Relaxed surfaces of SrZn11 (I41/amd)

Miller indices refer to the conventional cell with roughly a = 10.6 Å, c = 6.8 Å. A slab's termination, or an adsorbate's site, needn't be the most stable one. Unless it was free, the lattice is the bulk crystal's, which may come from another functional.

A (110) slab (8 Sr and 88 Zn atoms), relaxed in r2SCAN:
96
Lattice="6.8014 0 0 0 14.9819 0 0 0 30.3819" pbc="T T F"
Sr 0 0 7.709
Zn 3.401 0 7.966
Zn 4.657 2.372 8.306
Zn 2.144 12.61 8.306
Zn 5.269 4.853 8.574
Zn 1.532 10.129 8.574
Zn 0.375 3.126 8.853
Zn 2.82 4.232 8.891
Zn 3.981 10.75 8.891
Zn 6.426 11.856 8.853
Zn 0.766 5.568 9.445
Zn 6.035 9.414 9.445
Zn 2.483 1.861 9.566
Zn 4.319 13.12 9.566
Zn 5.528 6.934 10.034
Zn 1.274 8.048 10.034
Zn 4.707 0.625 10.265
Zn 2.095 14.357 10.265
Zn 3.009 6.209 10.563
Zn 3.792 8.773 10.563
Zn 0.356 1.3 10.817
Zn 6.445 13.682 10.817
Zn 1.647 3.733 11.467
Sr 5.048 3.721 11.497
Zn 5.154 11.249 11.467
Sr 1.753 11.261 11.497
Zn 0.387 6.196 12.01
Zn 6.415 8.786 12.01
Zn 2.986 1.29 12.107
Zn 3.816 13.692 12.107
Zn 4.687 6.868 12.578
Zn 2.114 8.113 12.578
Zn 5.482 0.627 12.771
Zn 1.319 14.354 12.771
Zn 2.557 5.614 13.236
Zn 4.244 9.368 13.236
Zn 0.836 1.863 13.354
Zn 5.965 13.119 13.354
Zn 2.993 3.12 13.943
Zn 0.392 4.37 13.902
Zn 6.41 10.612 13.902
Zn 3.808 11.862 13.943
Zn 4.707 5.034 14.513
Zn 2.095 9.947 14.513
Zn 5.484 2.458 14.611
Zn 1.317 12.523 14.611
Sr 0 7.491 15.114
Zn 0 0 15.231
Zn 3.401 7.491 15.151
Sr 3.401 0 15.268
Zn 2.084 5.033 15.771
Zn 4.718 9.949 15.771
Zn 1.306 2.456 15.869
Zn 5.495 12.525 15.869
Zn 6.394 4.371 16.439
Zn 0.407 10.611 16.439
Zn 3.792 3.121 16.48
Zn 3.009 11.861 16.48
Zn 4.237 5.628 17.028
Zn 2.564 9.354 17.028
Zn 5.958 1.877 17.146
Zn 0.844 13.105 17.146
Zn 2.082 6.863 17.611
Zn 4.72 8.118 17.611
Zn 1.287 0.623 17.804
Zn 5.515 14.359 17.804
Zn 6.386 6.201 18.274
Zn 0.415 8.781 18.274
Zn 3.787 1.295 18.372
Zn 3.014 13.687 18.372
Sr 1.648 3.77 18.885
Zn 5.048 3.758 18.915
Zn 1.754 11.224 18.915
Sr 5.154 11.212 18.885
Zn 3.757 6.191 19.565
Zn 3.044 8.791 19.565
Zn 6.41 1.282 19.819
Zn 0.391 13.7 19.819
Zn 1.306 6.866 20.116
Zn 5.496 8.116 20.116
Zn 2.127 0.557 20.348
Zn 4.674 14.425 20.348
Zn 5.883 5.63 20.815
Zn 0.918 9.352 20.815
Zn 4.167 1.923 20.937
Zn 2.634 13.059 20.937
Zn 6.221 3.259 21.491
Zn 3.776 4.365 21.529
Zn 3.025 10.617 21.529
Zn 0.58 11.723 21.491
Zn 1.869 2.638 21.808
Zn 4.933 12.344 21.808
Zn 1.256 5.119 22.076
Zn 5.545 9.863 22.076
Zn 0 7.491 22.416
Sr 3.401 7.491 22.673

A (110) slab (4 Sr and 44 Zn atoms), relaxed in r2SCAN with the first 20 atoms held:
48
Lattice="6.8014 0 0 3.4007 7.4909 0 0 0 29.7537" pbc="T T F"
Zn 3.015 1.274 12.074
Zn 7.187 6.217 12.074
Zn 5.487 0.628 12.719
Zn 4.715 6.863 12.719
Zn 0.85 1.873 13.318
Zn 2.551 5.618 13.318
Zn 3.015 3.117 13.917
Zn 7.187 4.374 13.917
Zn 5.487 2.472 14.563
Zn 4.715 5.019 14.563
Zn 0 0 15.191
Sr 3.401 0 15.191
Zn 1.315 2.472 15.819
Zn 8.887 5.019 15.819
Zn 3.786 3.117 16.465
Zn 6.416 4.374 16.465
Zn 5.951 1.873 17.064
Zn 4.251 5.618 17.064
Zn 1.315 0.628 17.663
Zn 8.887 6.863 17.663
Sr 0 0 7.684
Zn 3.401 0 7.937
Zn 4.736 2.467 8.277
Zn 5.466 5.024 8.277
Zn 7.2 3.155 8.862
Zn 3.002 4.336 8.862
Zn 2.535 1.929 9.508
Zn 7.667 5.562 9.508
Zn 4.713 0.625 10.2
Zn 5.489 6.866 10.2
Zn 7.187 1.303 10.774
Zn 3.015 6.187 10.774
Zn 1.7 3.745 11.443
Sr 5.101 3.745 11.45
Zn 3.81 1.286 18.313
Zn 6.392 6.205 18.313
Sr 1.7 3.745 18.839
Zn 5.101 3.745 18.876
Zn 6.422 1.274 19.701
Zn 3.78 6.217 19.701
Zn 2.121 0.566 20.209
Zn 8.081 6.925 20.209
Zn 4.229 1.834 20.901
Zn 5.973 5.657 20.901
Zn 6.275 3.212 21.439
Zn 3.927 4.279 21.439
Zn 1.962 2.525 21.737
Zn 8.24 4.966 21.737

A (210) slab (10 Sr and 110 Zn atoms), relaxed in r2SCAN:
120
Lattice="6.8014 0 0 0 23.6884 0 0 0 27.2442" pbc="T T F"
Zn 2.507 21.68 7.93
Zn 5.339 5.104 8.21
Zn 3.237 16.861 8.267
Zn 0.442 20.365 8.622
Sr 0.048 0.028 8.73
Zn 4.749 2.584 8.741
Zn 2.857 4.4 8.707
Zn 3.334 6.87 8.783
Zn 1.4 8.486 8.819
Sr 1.626 11.903 8.82
Zn 3.778 14.389 8.819
Zn 5.689 16.262 8.8
Zn 0.914 17.776 8.838
Zn 3.539 0.01 8.936
Zn 0.896 5.952 8.873
Zn 5.749 7.562 8.86
Zn 2.921 19.302 8.901
Zn 0.399 3.456 8.973
Zn 3.847 9.418 9.036
Zn 4.747 21.177 8.953
Zn 1.305 15.262 9.053
Zn 4.847 11.841 9.166
Zn 5.424 18.71 9.513
Zn 2.47 2.235 9.855
Zn 6.01 14.079 9.989
Zn 6.34 9.763 10.078
Zn 2.003 21.536 10.459
Zn 4.687 1.331 11.006
Zn 0.319 7.303 11.107
Zn 2.06 9.33 11.144
Zn 1.316 19.106 11.092
Zn 6.35 21.075 11.051
Zn 3.776 13.236 11.167
Zn 0.34 2.196 11.324
Zn 1.577 4.717 11.26
Sr 5.039 4.747 11.279
Zn 4.636 8.078 11.287
Zn 0.093 16.587 11.326
Zn 4.227 22.457 11.303
Zn 2.084 0.206 11.395
Zn 4.26 10.621 11.444
Sr 3.448 16.597 11.369
Zn 3.826 19.896 11.378
Zn 6.437 12 11.451
Zn 1.316 14.07 11.454
Zn 6.408 23.451 12.207
Zn 2.542 7.045 12.255
Zn 2.081 11.629 12.308
Zn 5.933 18.9 12.397
Zn 2.963 2.581 12.513
Zn 5.514 14.448 12.623
Zn 5.48 2.173 13.396
Zn 0.388 6.107 13.394
Zn 1.289 17.964 13.443
Zn 3.774 0.169 13.46
Zn 2.986 14.032 13.527
Zn 0.827 3.535 13.568
Zn 3.373 9.475 13.622
Sr 6.762 9.475 13.622
Zn 4.708 12.005 13.587
Sr 1.658 21.32 13.622
Zn 5.095 21.32 13.622
Zn 2.986 4.919 13.718
Zn 4.708 6.946 13.658
Zn 0.827 15.416 13.676
Zn 1.289 0.987 13.801
Zn 5.48 16.778 13.848
Zn 3.774 18.781 13.785
Zn 0.388 12.844 13.85
Zn 5.514 4.502 14.621
Zn 2.963 16.369 14.732
Zn 5.933 0.051 14.847
Zn 2.081 7.322 14.936
Zn 2.542 11.905 14.989
Zn 6.408 19.188 15.037
Zn 1.316 4.881 15.79
Zn 6.437 6.951 15.794
Zn 4.26 8.33 15.8
Zn 2.084 18.745 15.85
Zn 0.093 2.364 15.918
Sr 3.448 2.354 15.875
Zn 0.34 16.755 15.92
Zn 4.227 20.182 15.941
Zn 3.826 22.743 15.866
Zn 4.636 10.873 15.957
Zn 1.577 14.234 15.985
Sr 5.039 14.204 15.965
Zn 3.776 5.715 16.077
Zn 2.06 9.621 16.1
Zn 0.319 11.648 16.137
Zn 4.687 17.62 16.239
Zn 6.35 21.564 16.193
Zn 1.316 23.533 16.152
Zn 2.003 21.103 16.785
Zn 6.34 9.187 17.166
Zn 6.01 4.872 17.256
Zn 2.47 16.715 17.389
Zn 5.424 0.241 17.731
Zn 4.847 7.11 18.078
Zn 1.305 3.689 18.191
Zn 3.847 9.532 18.208
Zn 0.399 15.495 18.271
Zn 3.539 18.94 18.308
Zn 4.747 21.462 18.291
Zn 2.921 23.337 18.343
Zn 0.914 1.175 18.406
Zn 5.689 2.689 18.445
Zn 3.778 4.562 18.425
Sr 1.626 7.048 18.424
Zn 1.4 10.465 18.425
Zn 5.749 11.388 18.384
Zn 0.896 12.999 18.372
Zn 3.334 12.081 18.462
Zn 2.857 14.551 18.538
Zn 4.749 16.367 18.503
Sr 0.048 18.923 18.514
Zn 0.442 22.275 18.622
Zn 3.237 2.09 18.978
Zn 5.339 13.847 19.035
Zn 2.507 20.959 19.314

A (100) slab (4 Sr and 44 Zn atoms), relaxed in r2SCAN with the first 20 atoms held:
48
Lattice="6.8014 0 0 0 10.5938 0 0 0 24.6902" pbc="T T F"
Zn 4.715 2.192 10.39
Zn 0.386 3.105 10.39
Zn 0.386 7.489 10.39
Zn 4.715 8.402 10.39
Sr 0 0 11.693
Zn 3.401 0 11.693
Zn 2.551 2.648 11.693
Zn 1.7 5.297 11.693
Sr 5.101 5.297 11.693
Zn 2.551 7.945 11.693
Zn 4.715 2.192 12.997
Zn 0.386 3.105 12.997
Zn 0.386 7.489 12.997
Zn 4.715 8.402 12.997
Zn 2.086 1.304 13.885
Zn 3.015 3.993 13.885
Zn 3.015 6.6 13.885
Zn 2.086 9.29 13.885
Zn 4.251 0 14.342
Zn 0.85 5.297 14.342
Zn 3.828 2.235 7.825
Zn 1.273 3.062 7.825
Zn 1.273 7.532 7.825
Zn 3.828 8.359 7.825
Zn 6.32 1.335 8.425
Zn 5.583 3.961 8.425
Zn 5.583 6.632 8.425
Zn 6.32 9.258 8.425
Zn 4.279 0 9.045
Zn 0.822 5.297 9.045
Zn 2.043 1.246 9.42
Zn 3.058 4.051 9.42
Zn 3.058 6.543 9.42
Zn 2.043 9.348 9.42
Zn 6.44 1.309 14.793
Zn 5.463 3.988 14.793
Zn 5.463 6.605 14.793
Zn 6.44 9.285 14.793
Zn 3.788 2.195 15.77
Zn 1.313 3.101 15.77
Zn 1.313 7.492 15.77
Zn 3.788 8.398 15.77
Zn 5.217 0 16.832
Zn 6.685 5.297 16.832
Zn 5.951 2.648 17.037
Zn 5.951 7.945 17.037
Sr 1.712 0 17.062
Sr 3.389 5.297 17.062

A (310) slab (8 Sr and 88 Zn atoms), relaxed in r2SCAN with the first 39 atoms held:
96
Lattice="6.8014 0 0 3.4007 16.7502 0 0 0 29.6454" pbc="T T F"
Zn 3.015 4.482 11.916
Zn 4.715 2.492 12.189
Zn 7.187 3.358 12.478
Sr 0 0 12.733
Zn 3.401 0 12.733
Zn 3.015 6.955 12.741
Zn 6.416 9.795 12.725
Zn 3.786 13.392 12.988
Zn 8.116 14.258 13.276
Zn 6.416 12.269 13.55
Zn 2.551 2.513 13.57
Zn 2.086 9.507 13.591
Zn 4.251 10.888 13.57
Zn 7.187 7.517 13.864
Zn 4.715 8.383 14.153
Zn 1.7 5.025 14.408
Sr 5.101 5.025 14.408
Zn 8.887 11.98 14.416
Zn 5.487 14.82 14.4
Zn 4.715 1.667 14.663
Zn 7.187 2.533 14.951
Zn 2.086 0.544 15.225
Zn 2.551 7.538 15.245
Zn 7.652 15.913 15.245
Zn 3.015 14.532 15.266
Zn 4.715 12.542 15.539
Zn 7.187 13.408 15.828
Zn 6.416 0.255 16.091
Zn 3.015 3.095 16.075
Zn 3.401 10.05 16.083
Sr 6.801 10.05 16.083
Zn 7.187 6.692 16.338
Zn 4.715 7.558 16.626
Zn 5.487 2.807 16.941
Zn 0.85 4.188 16.92
Zn 3.015 5.569 16.9
Zn 2.551 12.563 16.92
Zn 3.786 0.817 17.214
Zn 1.315 1.683 17.503
Zn 8.737 11.517 7.977
Zn 6.733 13.271 8.072
Zn 4.799 14.954 8.177
Zn 9.159 14.077 8.34
Zn 6.248 10.879 8.513
Zn 4.289 12.46 8.518
Zn 7.247 15.694 8.48
Zn 8.148 9.129 8.891
Zn 3.789 10.044 9.049
Zn 9.784 16.481 9.242
Sr 3.515 6.696 9.26
Zn 7.095 6.695 9.608
Zn 3.826 3.346 9.735
Zn 1.299 4.284 9.858
Zn 6.365 2.266 10.085
Zn 5.906 9.046 10.126
Zn 4.289 0.835 10.205
Zn 5.466 16.301 10.232
Zn 3.794 14.197 10.561
Zn 5.631 4.745 10.804
Zn 8.137 15.048 10.841
Zn 2.03 1.973 10.925
Zn 4.995 11.72 11.068
Sr 8.432 11.768 11.085
Zn 8.124 8.388 11.38
Zn 3.78 9.236 11.561
Zn 5.464 7.191 11.845
Zn 5.959 14.24 11.834
Zn 7.641 5.824 12.037
Zn 5.461 5.258 17.746
Sr 5.046 15.032 17.71
Zn 8.41 15.034 17.73
Zn 2.121 8.093 17.772
Zn 4.665 11.719 18.133
Zn 7.189 12.56 18.303
Zn 6.456 7.744 18.594
Zn 4.28 9.163 18.641
Zn 2.176 10.605 18.578
Zn 5.873 1.001 18.732
Zn 1.358 5.793 18.982
Zn 6.528 10.216 19.225
Zn 3.819 6.618 19.27
Zn 6.851 3.425 19.36
Sr 3.448 3.323 19.574
Zn 3.063 13.177 19.772
Zn 7.188 16.679 19.797
Zn 1.305 0.802 19.925
Zn 9.598 15.709 20.168
Zn 5.99 5.72 20.288
Zn 7.573 14.199 20.338
Zn 5.589 12.644 20.523
Zn 3.75 10.832 20.706
Zn 5.253 15.169 20.8
Zn 8.044 11.635 20.894
Zn 5.233 8.108 20.952
Sr 1.771 8.284 21.176
Zn 5.978 10.33 21.73

A (211) slab (6 Sr and 66 Zn atoms), relaxed in r2SCAN with the first 28 atoms held:
72
Lattice="8.2267 0 0 4.0095 11.9336 0 0 0 27.4945" pbc="T T F"
Zn 9.819 7.043 11.588
Zn 9.557 11.457 11.874
Zn 1 2.64 12.019
Zn 5.415 9.523 11.951
Zn 5.502 5.019 12.324
Zn 8.209 8.992 12.33
Zn 4.061 7.142 12.437
Zn 8.14 5.292 12.544
Zn 10.848 9.265 12.55
Zn 2.708 4.762 12.923
Zn 7.122 11.645 12.855
Zn 6.792 2.828 13
Zn 6.531 7.242 13.287
Sr 0 0 13.895
Zn 2.679 2.076 13.933
Zn 5.114 1.078 13.957
Zn 9.238 10.404 14.298
Zn 4.764 3.586 14.381
Zn 8.878 3.586 14.381
Zn 6.769 9.553 14.381
Zn 4.3 8.701 14.464
Zn 6.85 5.096 14.829
Zn 4.415 6.094 14.805
Sr 9.529 7.172 14.867
Zn 7.007 11.864 15.475
Zn 6.821 2.41 15.839
Zn 2.736 4.344 15.762
Zn 6.416 7.461 15.907
Zn 4.333 2.137 7.953
Zn 2.865 4.29 8.412
Zn 8.347 4.665 8.354
Zn 8.283 0.209 8.512
Zn 6.877 2.274 8.462
Zn 2.741 0.309 8.635
Zn 5.475 4.353 8.632
Zn 10 6.692 8.948
Zn 1.241 2.392 9.064
Zn 9.527 11.919 9.093
Zn 5.384 10.101 9.213
Sr 6.852 7.18 9.869
Zn 3.748 8.248 9.973
Zn 9.552 9.152 9.953
Zn 3.943 5.701 10.266
Zn 7.553 10.618 10.399
Zn 11.532 10.728 10.528
Zn 7.13 3.868 10.587
Zn 9.721 4.66 10.61
Zn 7.232 1.301 10.935
Zn 1.455 0.317 10.971
Sr 4.087 2.363 11.016
Zn 1.401 1.904 16.229
Zn 10.896 9.82 16.208
Zn 5.487 0.037 16.332
Zn 5.355 10.09 16.438
Zn 4.039 2.169 16.56
Zn 8.099 9.625 16.665
Zn 8.465 4.535 16.831
Zn 3.991 7.626 16.923
Zn 7.992 0.125 16.995
Zn 2.246 5.862 17.846
Zn 8.071 6.875 17.877
Sr 5.399 4.842 17.958
Zn 2.343 3.385 18.166
Zn 10.223 8.287 18.238
Zn 8.126 2.474 18.319
Zn 5.685 1.556 18.411
Zn 5.974 8.357 18.361
Zn 3.991 9.906 18.669
Zn 9.712 10.769 18.718
Sr 2.647 0.093 18.855
Zn 8.089 8.981 19.295
Zn 7.534 0.3 19.522

A (001) slab (8 Sr and 88 Zn atoms), relaxed in r2SCAN with the first 36 atoms held:
96
Lattice="10.5938 0 0 0 10.5938 0 0 0 28.6171" pbc="T T F"
Zn 2.648 0 11.951
Zn 7.945 0 11.951
Zn 1.304 2.192 12.415
Zn 9.29 2.192 12.415
Zn 1.304 8.402 12.415
Zn 9.29 8.402 12.415
Zn 5.297 0 12.801
Sr 0 5.297 12.801
Zn 3.105 3.993 13.187
Zn 7.489 3.993 13.187
Zn 3.105 6.6 13.187
Zn 7.489 6.6 13.187
Zn 5.297 2.648 13.651
Zn 5.297 7.945 13.651
Zn 3.105 1.304 14.116
Zn 7.489 1.304 14.116
Zn 3.105 9.29 14.116
Zn 7.489 9.29 14.116
Sr 0 0 14.501
Zn 5.297 5.297 14.501
Zn 1.304 3.105 14.887
Zn 9.29 3.105 14.887
Zn 1.304 7.489 14.887
Zn 9.29 7.489 14.887
Zn 2.648 5.297 15.352
Zn 7.945 5.297 15.352
Zn 3.993 3.105 15.816
Zn 6.6 3.105 15.816
Zn 3.993 7.489 15.816
Zn 6.6 7.489 15.816
Sr 5.297 0 16.202
Zn 0 5.297 16.202
Zn 2.192 1.304 16.587
Zn 8.402 1.304 16.587
Zn 2.192 9.29 16.587
Zn 8.402 9.29 16.587
Sr 0 0 7.727
Zn 5.297 5.297 8.097
Zn 1.337 3.18 8.179
Zn 9.257 3.18 8.179
Zn 1.337 7.414 8.179
Zn 9.257 7.414 8.179
Zn 2.722 5.297 8.478
Zn 7.872 5.297 8.478
Zn 3.995 3.072 8.848
Zn 6.599 3.072 8.848
Zn 3.995 7.522 8.848
Zn 6.599 7.522 8.848
Sr 5.297 0 9.24
Zn 0 5.297 9.172
Zn 2.238 1.305 9.705
Zn 8.355 1.305 9.705
Zn 2.238 9.289 9.705
Zn 8.355 9.289 9.705
Zn 0 2.638 10.308
Zn 0 7.956 10.308
Zn 2.22 3.995 10.708
Zn 8.374 3.995 10.708
Zn 2.22 6.599 10.708
Zn 8.374 6.599 10.708
Zn 0 0 11.098
Sr 5.297 5.297 11.147
Zn 4.005 2.177 11.451
Zn 6.589 2.177 11.451
Zn 4.005 8.417 11.451
Zn 6.589 8.417 11.451
Zn 0 2.574 17.078
Zn 0 8.02 17.078
Zn 2.135 3.998 17.534
Zn 8.459 3.998 17.534
Zn 2.135 6.596 17.534
Zn 8.459 6.596 17.534
Zn 0 0 18.045
Sr 5.297 5.297 17.993
Zn 4.012 2.257 18.241
Zn 6.581 2.257 18.241
Zn 4.012 8.337 18.241
Zn 6.581 8.337 18.241
Zn 2.665 0 18.73
Zn 7.929 0 18.73
Zn 1.28 2.192 19.334
Zn 9.314 2.192 19.334
Zn 1.28 8.402 19.334
Zn 9.314 8.402 19.334
Zn 5.297 0 19.729
Sr 0 5.297 19.815
Zn 3.005 4.035 20.105
Zn 7.589 4.035 20.105
Zn 3.005 6.559 20.105
Zn 7.589 6.559 20.105
Zn 5.297 2.942 20.472
Zn 5.297 7.652 20.472
Zn 3.294 1.452 20.721
Zn 7.3 1.452 20.721
Zn 3.294 9.142 20.721
Zn 7.3 9.142 20.721

A (101) slab (4 Sr and 44 Zn atoms), relaxed in r2SCAN with the first 16 atoms held:
48
Lattice="8.2267 0 0 1.4058 8.1057 0 0 0 26.467" pbc="T T F"
Zn 1.406 1.183 11.613
Zn 4.2 1.83 11.691
Zn 2.521 3.825 11.691
Zn 6.838 1.697 12.015
Zn 2.84 6.448 12.015
Zn 8.632 5.56 12.472
Zn 6.953 7.555 12.472
Sr 5.519 4.644 13.044
Zn 8.517 3.109 13.423
Zn 4.519 7.86 13.423
Zn 2.76 2.322 13.759
Zn 5.229 1.535 14.095
Zn 2.406 4.89 14.095
Sr 0 0 14.475
Zn 8.198 5.195 15.046
Zn 6.519 7.19 15.046
Zn 6.208 2.266 7.854
Zn 3.293 5.73 7.854
Zn 5.609 4.72 7.959
Zn 8.021 3.945 8.337
Zn 5.257 7.229 8.337
Sr 2.863 2.409 8.577
Zn 8.028 1.465 9.36
Zn 2.816 7.659 9.36
Zn 5.543 0.525 9.579
Zn 1.464 5.372 9.579
Zn 6.939 5.839 10.062
Zn 5.789 3.219 10.217
Zn 4.161 5.154 10.217
Zn 8.275 3.569 10.891
Zn 4.93 7.543 10.891
Zn 8.969 7.547 10.9
Zn 6.889 2.897 15.501
Zn 4.032 6.293 15.501
Zn 3 0.833 15.849
Zn 1.333 2.813 15.849
Zn 4.081 3.434 15.878
Zn 6.201 5.218 16.571
Zn 5.48 1.056 16.772
Zn 1.977 5.219 16.772
Zn 8.248 6.94 17.249
Zn 7.908 1.417 17.588
Zn 2.748 7.549 17.588
Zn 8.191 4.009 17.709
Zn 5.35 7.386 17.709
Zn 5.82 3.197 18.108
Zn 4.145 5.188 18.108
Sr 2.692 2.265 18.765

A (321) slab (8 Sr and 88 Zn atoms), relaxed in r2SCAN with the first 38 atoms held:
96
Lattice="8.2267 0 0 1.1979 17.1997 0 0 0 26.2873" pbc="T T F"
Zn 5.433 3.147 11.201
Sr 8.123 13.256 11.234
Zn 3.009 12.192 11.417
Zn 1.273 8.081 11.476
Zn 6.873 1.053 11.571
Zn 3.359 9.653 11.571
Zn 7.472 9.653 11.571
Zn 3.708 7.114 11.725
Zn 5.444 11.225 11.666
Sr 6.821 6.05 11.908
Zn 1.284 16.159 11.941
Zn 3.923 16.475 12.093
Zn 5.01 13.773 12.182
Zn 1.115 1.342 12.376
Zn 3.823 4.651 12.646
Zn 6.717 16.043 12.582
Zn 1.33 10.703 12.745
Zn 1.354 3.841 12.92
Zn 2.575 14.177 13.095
Zn 7.111 3.03 13.193
Zn 5.415 8.837 13.257
Zn 1.592 6.339 13.463
Zn 8.209 8.406 13.746
Zn 7.122 11.108 13.658
Sr 4.113 1.631 13.931
Zn 2.621 8.722 13.899
Zn 7.226 0.568 14.114
Zn 6.688 13.656 14.173
Zn 4.061 6.628 14.268
Zn 4.66 15.228 14.268
Zn 8.774 15.228 14.268
Zn 0.896 12.689 14.422
Zn 2.632 16.8 14.363
Zn 5.502 4.535 14.638
Sr 4.009 11.625 14.605
Zn 8.14 4.85 14.791
Zn 1 2.148 14.879
Zn 6.531 6.917 15.074
Zn 8.178 3.272 8.021
Zn 4.084 14.931 8.144
Zn 8.344 12.439 8.284
Zn 6.831 14.565 8.29
Zn 5.733 17.044 8.277
Sr 2.748 7.629 8.485
Zn 1.267 14.728 8.481
Zn 2.105 4.085 8.746
Zn 4.067 2.476 8.763
Zn 8.28 5.69 8.839
Zn 2.626 12.63 8.798
Zn 6.459 1.614 8.888
Zn 6.086 4.169 8.883
Zn 5.923 6.645 8.932
Sr 1.408 0.528 9.077
Zn 4.012 10.626 9.26
Zn 7.882 8.243 9.41
Zn 6.744 10.793 9.35
Zn 5.179 12.888 9.44
Zn 1.281 10.409 9.66
Zn 7.924 16.383 9.759
Zn 4.096 5.101 10.014
Zn 5.391 8.712 10.233
Zn 5.497 15.407 10.344
Zn 2.913 14.631 10.526
Zn 8.233 3.304 10.73
Zn 4.415 0.749 10.775
Zn 1.703 5.536 10.892
Zn 2.771 2.819 11.027
Zn 2.708 4.399 15.109
Zn 0.995 10.22 15.315
Zn 6.747 16.266 15.36
Zn 6.618 9.45 15.48
Zn 6.847 2.565 15.821
Zn 2.638 14.465 15.796
Zn 4.227 8.478 16.085
Zn 6.974 11.926 16.246
Zn 4.284 16.781 16.396
Zn 5.385 13.916 16.514
Sr 1.304 7.15 16.732
Zn 8.026 14.292 16.72
Zn 2.703 2.076 16.913
Zn 4.891 3.513 16.986
Zn 0.635 3.624 17.047
Zn 4.492 6.066 16.95
Zn 5.106 1.052 17.104
Zn 6.88 5.19 17.066
Zn 1.157 12.1 17.063
Zn 2.678 10.14 17.315
Sr 0.005 0.078 17.455
Zn 5.265 10.421 17.493
Zn 6.411 7.83 17.57
Zn 7.977 9.892 17.705
Zn 2.777 4.436 17.818
Zn 3.642 12.49 17.781
Zn 6.363 15.888 17.893
Zn 1.725 14.151 18.325
Zn 3.946 15.065 18.252

A (312) slab (10 Sr and 110 Zn atoms), relaxed in r2SCAN with the first 40 atoms held:
120
Lattice="8.2267 0 0 2.6037 19.439 0 0 0 27.3327" pbc="T T F"
Zn 9.615 12.924 11.545
Zn 6.519 4.844 11.556
Zn 2.736 15.43 11.591
Zn 4.085 5.827 11.732
Zn 4.027 13.147 11.815
Zn 7.936 11.017 12.132
Zn 6.416 18.455 12.357
Zn 2.057 7.217 12.473
Zn 6.17 7.217 12.473
Zn 8.528 15.418 12.59
Zn 4.404 3.416 12.814
Zn 8.313 1.286 13.131
Zn 8.255 8.607 13.214
Zn 2.725 1.509 13.401
Zn 5.821 9.59 13.39
Zn 3.981 18.443 13.355
Zn 5.706 12.212 13.577
Zn 5.519 0.914 13.666
Zn 6.873 3.343 13.666
Zn 8.227 5.773 13.666
Sr 2.708 10.633 13.666
Zn 8.175 13.063 13.666
Sr 5.415 15.493 13.666
Zn 2.417 13.914 13.755
Zn 2.794 5.178 13.932
Zn 2.302 16.536 13.943
Zn 4.142 7.683 13.978
Zn 8.094 17.519 14.119
Zn 5.433 5.401 14.202
Zn 1.115 3.271 14.519
Zn 7.821 10.708 14.743
Zn 6.066 18.909 14.86
Zn 10.179 18.909 14.86
Zn 1.707 7.671 14.976
Zn 8.413 15.108 15.2
Zn 4.096 12.979 15.518
Zn 1.434 0.86 15.601
Zn 5.387 10.696 15.742
Zn 7.226 1.843 15.777
Zn 6.734 13.202 15.788
Zn 0.958 3.264 8.085
Zn 3.429 11.442 8.078
Zn 9.674 18.74 8.271
Zn 5.449 16.758 8.46
Zn 8.11 16.833 8.54
Zn 2.894 4.637 8.65
Zn 8.652 5.663 8.567
Zn 6.825 14.623 8.674
Sr 5.569 6.694 8.766
Zn 8.596 8.138 8.79
Zn 2.776 9.109 8.793
Sr 8.321 11.514 8.754
Zn 3.997 18.771 8.829
Zn 2.786 1.744 8.991
Zn 5.253 9.981 8.955
Zn 2.732 16.41 8.966
Zn 5.629 1.386 9.084
Zn 5.32 12.663 9.132
Zn 6.984 3.696 9.167
Zn 8.199 1.356 9.298
Zn 2.786 13.587 9.28
Zn 6.621 18.866 9.297
Zn 2.461 6.824 9.892
Zn 8.986 14.923 9.961
Zn 4.626 3.665 10.096
Zn 4.778 14.971 10.184
Zn 6.911 9.032 10.622
Zn 2.97 11.124 10.591
Zn 6.884 16.394 10.864
Zn 8.211 6.73 10.989
Zn 1.305 9.244 10.994
Zn 4.433 17.34 11.054
Zn 1.658 0.487 11.179
Zn 4.104 8.645 11.194
Zn 4.156 1.335 11.258
Sr 1.422 3.772 11.34
Zn 5.469 11.09 11.282
Zn 6.917 13.52 11.253
Sr 9.509 18.366 11.303
Zn 6.64 2.2 11.387
Sr 4.122 2.914 16.044
Zn 7.063 4.455 16.006
Sr 6.832 7.749 16.032
Zn 1.289 5.35 16.103
Zn 9.453 12.604 16.081
Zn 2.664 15.041 16.053
Zn 3.805 6.177 16.166
Zn 4.036 17.513 16.159
Zn 3.695 8.768 16.309
Zn 6.829 16.894 16.336
Zn 8.155 19.376 16.293
Zn 9.458 9.739 16.467
Zn 5.163 15.018 16.746
Zn 9.463 17.11 16.713
Zn 0.982 2.945 17.065
Zn 3.348 11.149 17.165
Zn 7.355 11.207 17.377
Zn 5.717 19.431 17.475
Zn 1.468 7.288 17.933
Zn 5.331 12.559 18.046
Zn 5.42 5.24 18.081
Zn 2.813 13.472 18.217
Zn 6.775 3.027 18.291
Zn 8.017 5.383 18.33
Zn 2.698 4.927 18.391
Zn 5.359 9.698 18.36
Zn 2.89 16.178 18.373
Zn 4.043 7.306 18.544
Zn 5.365 17.07 18.528
Zn 7.784 18.046 18.523
Sr 0.037 0.071 18.641
Zn 5.169 1.156 18.626
Sr 8.04 14.634 18.577
Zn 9.513 11.503 18.668
Zn 8.199 9.272 18.778
Zn 2.847 2.233 18.884
Zn 2.632 9.356 18.887
Zn 6.548 7.407 19.081
Zn 4.707 14.729 19.259
Zn 0.839 3.444 19.562
